Relaxed structures from a DFT study of interstitial He at the intrinsic stacking fault on (111) in InP (F-43m)

They can include metastable forms, forms that only their symmetry keeps from distorting, and reference structures, such as a clean host or a free molecule. Many lattices were held, and may come from another functional. Learned potentials proposed many of the starting structures, and made any amorphous part.

A periodic cell with the fault and a point defect at one site (1 He, 96 In and 96 P atoms), relaxed in r2SCAN:
193
Lattice="12.6145 -7.283 0 0 14.566 0 0 0 27.4822" pbc="T T T"
P 6.312 -3.644 2.566
P 10.517 -3.645 2.566
P 0.004 -0.002 2.566
P 4.208 -0.002 2.565
P 8.414 -0.003 2.566
P 2.106 3.639 2.566
P 6.311 3.639 2.566
P 10.516 3.639 2.566
P 0.004 7.279 2.564
P 4.209 7.28 2.566
P 8.416 7.281 2.564
P 2.107 10.922 2.566
In 8.415 -4.858 3.424
In 2.107 -1.215 3.424
In 6.31 -1.215 3.421
In 10.517 -1.217 3.424
In 0.004 2.425 3.428
In 4.208 2.425 3.424
In 8.414 2.425 3.423
In 2.106 6.066 3.424
In 6.314 6.068 3.421
In 10.517 6.068 3.424
In 0.004 9.706 3.421
In 4.209 9.708 3.423
P 8.416 -4.859 5.999
P 2.106 -1.214 6
P 6.306 -1.214 5.996
P 10.518 -1.218 6
P 0.004 2.425 6.004
P 4.207 2.424 6
P 8.414 2.425 5.999
P 2.105 6.065 6
P 6.317 6.07 5.995
P 10.517 6.069 6
P 0.004 9.702 5.995
P 4.209 9.708 5.999
In 8.41 -2.428 6.845
In 4.214 4.855 6.845
In 0.005 12.13 6.845
In 10.518 -6.071 6.867
In 2.106 1.212 6.866
In 6.311 1.213 6.857
In 10.515 1.209 6.857
In 0.005 4.851 6.867
In 8.416 4.852 6.857
In 2.108 8.492 6.857
In 6.312 8.496 6.857
In 4.207 12.135 6.857
P 10.522 -6.07 9.442
P 8.39 -2.418 9.419
P 2.102 1.213 9.44
P 6.308 1.214 9.432
P 10.514 1.205 9.432
P 0.004 4.845 9.442
P 4.234 4.866 9.42
P 8.419 4.854 9.432
P 2.107 8.488 9.432
P 6.315 8.497 9.432
P 0.005 12.107 9.419
P 4.204 12.136 9.432
In 10.48 -3.624 10.286
In 4.206 -0.001 10.294
In 8.408 0.002 10.297
In 6.321 3.64 10.297
In 10.514 3.63 10.297
In 2.144 3.658 10.285
In 0.004 7.275 10.294
In 4.215 7.286 10.297
In 8.418 7.282 10.294
In 2.11 10.912 10.297
In 6.303 10.923 10.297
In 0.006 14.52 10.284
He 0.005 2.422 11.496
P 6.307 -3.643 12.877
P 10.491 -3.63 12.879
P 4.21 -0.004 12.875
P 8.41 -0.002 12.877
P 6.316 3.64 12.878
P 10.516 3.633 12.877
P 2.133 3.652 12.878
P 0.004 7.28 12.875
P 4.213 7.282 12.877
P 8.413 7.279 12.875
P 2.107 10.916 12.877
P 0.004 14.532 12.877
In 10.518 -6.072 13.727
In 2.104 1.21 13.727
In 6.309 1.213 13.738
In 10.514 1.206 13.738
In 0.005 4.849 13.727
In 4.223 4.859 13.75
In 8.418 4.852 13.739
In 2.108 8.49 13.738
In 6.313 8.496 13.738
In 0.004 12.118 13.75
In 4.205 12.135 13.738
In 8.4 -2.424 13.75
P 10.518 -6.073 16.31
P 8.41 -2.429 16.328
P 2.106 1.209 16.31
P 6.311 1.211 16.319
P 10.516 1.207 16.319
P 0.005 4.849 16.31
P 4.214 4.853 16.328
P 8.417 4.851 16.32
P 2.109 8.491 16.319
P 6.314 8.494 16.319
P 0.005 12.129 16.327
P 4.208 12.134 16.319
In 10.518 -3.646 17.17
In 0.005 -0.004 17.17
In 4.207 -0.003 17.173
In 8.413 -0.001 17.179
In 2.107 3.636 17.17
In 6.315 3.638 17.179
In 10.516 3.634 17.179
In 0.005 7.276 17.172
In 4.212 7.281 17.179
In 8.418 7.28 17.173
In 2.109 10.917 17.179
In 6.309 10.92 17.179
P 10.517 -3.646 19.746
P 0.005 -0.004 19.746
P 4.209 -0.004 19.748
P 2.107 3.637 19.746
P 0.005 7.277 19.748
P 8.416 7.279 19.748
P 8.414 -0.003 19.753
P 6.313 3.637 19.753
P 10.516 3.636 19.753
P 4.21 7.28 19.753
P 2.108 10.919 19.753
P 6.311 10.92 19.753
In 8.416 -4.859 20.606
In 6.311 -1.217 20.608
In 10.517 -1.219 20.606
In 0.005 2.423 20.604
In 4.209 2.424 20.606
In 8.414 2.423 20.612
In 2.107 6.063 20.606
In 6.313 6.066 20.608
In 10.518 6.065 20.606
In 0.005 9.704 20.607
In 4.209 9.706 20.612
In 2.106 13.348 20.606
P 8.415 -4.859 23.181
P 2.107 -1.217 23.182
P 6.312 -1.217 23.183
P 10.517 -1.218 23.181
P 0.005 2.424 23.179
P 4.21 2.425 23.182
P 8.415 2.424 23.186
P 2.108 6.065 23.182
P 6.313 6.066 23.183
P 10.518 6.066 23.181
P 0.005 9.707 23.183
P 4.21 9.707 23.186
In 10.518 -6.072 24.038
In 4.209 -2.43 24.041
In 8.415 -2.431 24.039
In 2.107 1.211 24.039
In 6.311 1.211 24.041
In 10.518 1.21 24.041
In 0.005 4.851 24.038
In 4.21 4.853 24.04
In 8.416 4.853 24.04
In 2.107 8.493 24.041
In 6.313 8.494 24.041
In 0.005 12.135 24.039
P 10.518 -6.072 26.613
P 4.21 -2.43 26.616
P 8.415 -2.431 26.615
P 2.107 1.211 26.614
P 6.312 1.211 26.616
P 10.517 1.211 26.616
P 0.005 4.852 26.613
P 4.209 4.852 26.615
P 8.414 4.852 26.616
P 2.107 8.494 26.616
P 6.312 8.494 26.616
P 0.005 12.136 26.615
In 6.313 -3.644 27.473
In 10.517 -3.644 27.473
In 0.005 -0.002 27.473
In 4.209 -0.002 27.472
In 8.415 -0.003 27.473
In 2.107 3.639 27.473
In 6.312 3.639 27.473
In 10.517 3.639 27.473
In 0.005 7.279 27.471
In 4.21 7.28 27.473
In 8.416 7.281 27.471
In 2.107 10.922 27.473

A periodic cell with the fault and a point defect at one site (1 He, 96 In and 96 P atoms), relaxed in r2SCAN:
193
Lattice="12.6145 -7.283 0 0 14.566 0 0 0 27.4822" pbc="T T T"
He 4.205 2.429 0.852
P 6.307 -3.643 2.567
P 10.511 -3.641 2.567
P 0.002 0.002 2.566
P 4.204 -0.001 2.567
P 8.406 0.002 2.565
P 12.613 0 2.568
P 2.102 3.641 2.567
P 6.306 3.641 2.567
P 10.513 3.642 2.567
P 4.204 7.28 2.566
P 8.41 7.283 2.567
P 2.102 10.923 2.567
In 8.409 -4.856 3.425
In 2.106 -1.214 3.424
In 6.303 -1.214 3.424
In 10.508 -1.212 3.422
In 0.002 2.431 3.424
In 8.407 2.431 3.424
In 2.1 6.065 3.424
In 6.308 6.065 3.424
In 10.515 6.071 3.422
In 0 9.711 3.425
In 4.205 9.707 3.422
In 4.204 2.427 3.479
P 8.41 -4.855 6
P 6.309 -1.215 6.001
P 10.513 -1.214 5.999
P -0.001 2.427 6
P 4.205 2.428 6.039
P 8.412 2.427 6
P 2.103 6.071 6.001
P 6.308 6.071 6
P 10.512 6.069 5.999
P 0 9.711 6.001
P 4.205 9.712 5.999
P 2.102 13.351 6.001
In 10.512 -6.07 6.857
In 4.206 -2.427 6.858
In 8.412 -2.428 6.858
In 2.093 1.208 6.867
In 6.317 1.209 6.867
In 10.513 1.213 6.858
In 0.001 4.855 6.858
In 4.206 4.866 6.867
In 8.41 4.855 6.858
In 2.104 8.498 6.858
In 6.307 8.498 6.858
In -0.001 12.138 6.858
P 10.512 -6.07 9.432
P 4.206 -2.428 9.433
P 8.411 -2.428 9.433
P 2.101 1.212 9.44
P 6.31 1.212 9.439
P 10.513 1.213 9.433
P 0.001 4.855 9.432
P 4.206 4.858 9.439
P 8.411 4.855 9.432
P 2.104 8.498 9.433
P 6.307 8.497 9.432
P 0 12.138 9.433
In 6.309 -3.641 10.294
In 10.513 -3.642 10.294
In 4.206 -0.001 10.296
In 8.413 -0.002 10.298
In 2.102 3.642 10.296
In 6.31 3.642 10.296
In 10.513 3.641 10.294
In 0.002 7.283 10.294
In 4.206 7.286 10.298
In 8.41 7.283 10.294
In 12.612 7.281 10.298
In 2.103 10.925 10.294
P 6.308 -3.641 12.875
P 10.513 -3.642 12.875
P -0.001 -0.001 12.878
P 4.205 0 12.876
P 8.411 0 12.878
P 2.103 3.641 12.876
P 6.308 3.641 12.876
P 10.512 3.641 12.875
P 0.001 7.283 12.875
P 4.205 7.284 12.878
P 8.41 7.283 12.875
P 2.103 10.925 12.875
In 10.511 -6.069 13.736
In 4.205 -2.428 13.737
In 8.41 -2.429 13.736
In 2.103 1.214 13.736
In 6.307 1.214 13.736
In 10.514 1.214 13.736
In 0 4.855 13.736
In 4.205 4.855 13.735
In 8.41 4.855 13.736
In 2.102 8.498 13.736
In 6.308 8.497 13.736
In 0 12.137 13.737
P 10.511 -6.069 16.317
P 4.205 -2.428 16.317
P 8.41 -2.429 16.317
P 2.103 1.214 16.316
P 6.307 1.214 16.316
P 10.513 1.214 16.317
P 0 4.855 16.317
P 4.205 4.854 16.316
P 8.409 4.855 16.317
P 2.102 8.497 16.317
P 6.308 8.496 16.317
P 0 12.138 16.317
In 6.307 -3.642 17.173
In 10.512 -3.642 17.173
In 0 0 17.17
In 4.205 0 17.173
In 8.409 0 17.17
In 2.103 3.641 17.173
In 6.307 3.641 17.173
In 10.512 3.641 17.173
In 0 7.283 17.173
In 4.205 7.282 17.17
In 8.41 7.282 17.173
In 2.103 10.924 17.173
P 10.511 -3.642 19.747
P 0 0 19.745
P 4.204 0 19.748
P 8.407 0 19.744
P 12.613 -0.001 19.747
P 2.102 3.64 19.748
P 6.305 3.64 19.748
P 10.511 3.641 19.747
P 4.204 7.28 19.744
P 8.408 7.282 19.747
P 2.101 10.923 19.747
P 6.306 10.923 19.747
In 2.102 -1.214 20.604
In 6.306 -1.215 20.603
In 10.508 -1.214 20.602
In -0.001 2.427 20.604
In 4.204 2.427 20.61
In 8.408 2.427 20.603
In 2.101 6.068 20.604
In 6.306 6.067 20.603
In 10.513 6.07 20.602
In -0.001 9.709 20.604
In 4.204 9.707 20.601
In 8.409 9.709 20.604
P 8.409 -4.855 23.179
P 2.101 -1.213 23.179
P 6.306 -1.214 23.178
P 10.505 -1.21 23.176
P 0 2.428 23.179
P 4.204 2.428 23.185
P 8.408 2.428 23.178
P 2.102 6.068 23.179
P 6.306 6.069 23.178
P 10.516 6.073 23.176
P -0.001 9.711 23.179
P 4.203 9.704 23.176
In 10.511 -6.067 24.038
In 8.406 -2.428 24.037
In 12.609 -2.424 24.026
In 2.1 1.214 24.044
In 6.307 1.213 24.042
In 10.511 1.216 24.037
In 4.204 4.857 24.044
In 8.413 4.858 24.025
In 2.099 8.495 24.037
In 6.308 8.496 24.037
In 0.001 12.138 24.037
In 4.203 12.133 24.025
P 10.515 -6.065 26.613
P 8.404 -2.425 26.613
P 12.583 -2.41 26.602
P 2.103 1.216 26.616
P 6.305 1.214 26.614
P 10.507 1.218 26.613
P 4.204 4.856 26.615
P 8.437 4.872 26.601
P 2.1 8.493 26.613
P 6.308 8.493 26.613
P 0.003 12.141 26.613
P 4.203 12.105 26.601
In 10.499 -3.642 27.475
In 0.004 0.003 27.471
In 4.204 -0.049 27.456
In 8.405 0.003 27.47
In 12.609 0.011 27.476
In 10.521 3.642 27.475
In 2.058 3.668 27.456
In 6.348 3.665 27.457
In 4.204 7.28 27.471
In 8.414 7.293 27.475
In 2.095 10.916 27.475
In 6.312 10.916 27.475

A periodic cell with the fault and a point defect at one site (1 He, 96 In and 96 P atoms), relaxed in r2SCAN:
193
Lattice="12.6145 -7.283 0 0 14.566 0 0 0 27.4822" pbc="T T T"
In 8.433 -0.015 0.002
In 4.204 7.31 0.002
In 12.589 7.268 0.002
P 6.308 -3.641 2.567
P 10.513 -3.643 2.567
P 4.204 -0.002 2.57
P 8.415 -0.004 2.575
P 2.101 3.641 2.57
P 6.308 3.641 2.57
P 10.511 3.64 2.567
P 0.001 7.282 2.567
P 4.205 7.289 2.575
P 8.408 7.282 2.567
P 12.609 7.279 2.575
P 2.102 10.925 2.567
In 8.409 -4.856 3.424
In 2.101 -1.215 3.427
In 6.308 -1.214 3.426
In 10.517 -1.217 3.43
In -0.001 2.426 3.426
In 4.205 2.427 3.425
In 8.41 2.426 3.426
In 2.103 6.07 3.426
In 6.307 6.069 3.426
In 10.507 6.066 3.43
In 0 9.71 3.424
In 4.205 9.715 3.43
P 8.41 -4.856 6
P 2.102 -1.214 6.002
P 6.308 -1.214 6.001
P 10.514 -1.215 6.004
P 0 2.427 6.001
P 4.205 2.428 6
P 8.41 2.427 6.001
P 2.103 6.069 6.001
P 6.307 6.069 6.001
P 10.51 6.068 6.004
P 0 9.71 6
P 4.205 9.713 6.003
In 10.512 -6.069 6.858
In 4.205 -2.426 6.86
In 8.41 -2.428 6.858
In 2.103 1.214 6.858
In 6.307 1.214 6.858
In 10.513 1.213 6.858
In 0.002 4.854 6.86
In 4.205 4.855 6.858
In 8.408 4.854 6.86
In 2.103 8.497 6.857
In 6.307 8.497 6.858
In 0 12.138 6.858
P 10.512 -6.069 9.432
P 4.205 -2.427 9.434
P 8.41 -2.428 9.432
P 2.102 1.214 9.432
P 6.307 1.214 9.432
P 10.512 1.214 9.432
P 0 4.855 9.434
P 4.205 4.855 9.432
P 8.409 4.855 9.434
P 2.102 8.497 9.432
P 6.307 8.497 9.432
P 0 12.138 9.432
In 6.308 -3.642 10.294
In 10.512 -3.642 10.294
In 0 0 10.293
In 4.205 0.001 10.294
In 8.41 0 10.293
In 2.103 3.641 10.294
In 6.307 3.641 10.294
In 10.512 3.641 10.294
In 0 7.283 10.294
In 4.205 7.283 10.293
In 8.41 7.283 10.294
In 2.102 10.924 10.294
P 6.308 -3.642 12.874
P 10.511 -3.642 12.874
P -0.001 -0.001 12.874
P 4.205 0 12.875
P 8.41 -0.001 12.874
P 2.102 3.641 12.874
P 6.307 3.641 12.875
P 10.513 3.641 12.874
P 0 7.283 12.874
P 4.204 7.283 12.874
P 8.409 7.283 12.874
P 2.102 10.924 12.874
In 10.512 -6.07 13.735
In 8.409 -2.428 13.735
In 12.613 -2.428 13.732
In 2.101 1.213 13.734
In 6.308 1.213 13.734
In 10.512 1.214 13.735
In 4.204 4.856 13.734
In 8.41 4.855 13.732
In 2.102 8.496 13.735
In 6.307 8.496 13.735
In 0 12.138 13.735
In 4.204 12.137 13.732
P 10.512 -6.069 16.316
P 8.409 -2.428 16.316
P 12.612 -2.427 16.313
P 2.102 1.213 16.314
P 6.307 1.213 16.314
P 10.512 1.214 16.316
P 4.205 4.855 16.314
P 8.412 4.856 16.312
P 2.102 8.496 16.316
P 6.307 8.496 16.316
P 0.001 12.138 16.316
P 4.205 12.135 16.312
In 6.307 -3.643 17.171
In 10.512 -3.642 17.172
In 0 0 17.172
In 4.205 -0.004 17.165
In 8.409 0 17.172
In 2.1 3.643 17.166
In 6.31 3.643 17.166
In 10.513 3.641 17.172
In -0.001 7.283 17.171
In 4.205 7.282 17.172
In 8.41 7.283 17.171
In 2.103 10.923 17.172
P 6.307 -3.642 19.746
P 10.511 -3.641 19.746
P 0 0 19.747
P 4.205 -0.006 19.738
P 8.41 0 19.747
P 2.098 3.644 19.739
P 6.311 3.644 19.739
P 10.512 3.642 19.746
P -0.001 7.283 19.746
P 4.204 7.283 19.747
P 8.41 7.283 19.746
P 2.102 10.924 19.746
In 8.409 -4.855 20.604
In 2.102 -1.215 20.603
In 6.307 -1.215 20.603
In 10.512 -1.214 20.605
In 0 2.428 20.603
In 4.205 2.427 20.575
In 8.41 2.428 20.603
In 2.102 6.069 20.604
In 6.307 6.069 20.603
In 10.512 6.069 20.604
In 0 9.711 20.604
In 4.205 9.71 20.605
P 4.204 2.428 23.139
P 8.409 -4.856 23.18
P 12.612 -4.856 23.179
P 6.308 -1.217 23.179
P 10.512 -1.215 23.18
P 8.412 2.427 23.179
P 2.1 6.071 23.179
P 6.308 6.071 23.179
P 10.511 6.068 23.18
P 0 9.71 23.18
P 4.204 9.711 23.18
P 2.101 13.349 23.179
In 4.205 -2.428 24.039
In 8.411 -2.429 24.038
In 2.098 1.211 24.037
In 6.311 1.211 24.035
In 10.513 1.213 24.038
In 0 4.854 24.039
In 4.205 4.861 24.036
In 8.409 4.855 24.039
In 12.613 4.855 24.038
In 2.102 8.498 24.039
In 6.307 8.498 24.038
In 10.511 8.496 24.038
He 4.206 2.427 25.756
P 8.416 -2.434 26.614
P 12.613 -2.428 26.615
P 2.067 1.193 26.63
P 6.341 1.193 26.629
P 10.52 1.21 26.614
P 12.608 4.849 26.614
P 4.205 4.894 26.63
P 8.411 4.855 26.615
P 2.1 8.504 26.614
P 6.309 8.504 26.614
P 10.503 8.493 26.614
P 4.204 12.136 26.615
In 6.31 -3.637 27.474
In 10.515 -3.647 27.474
In 4.204 -0.006 27.477
In 2.099 3.643 27.477
In 6.311 3.642 27.477
In 10.509 3.636 27.474
In 0.005 7.282 27.474
In 8.403 7.282 27.474
In 2.099 10.929 27.474
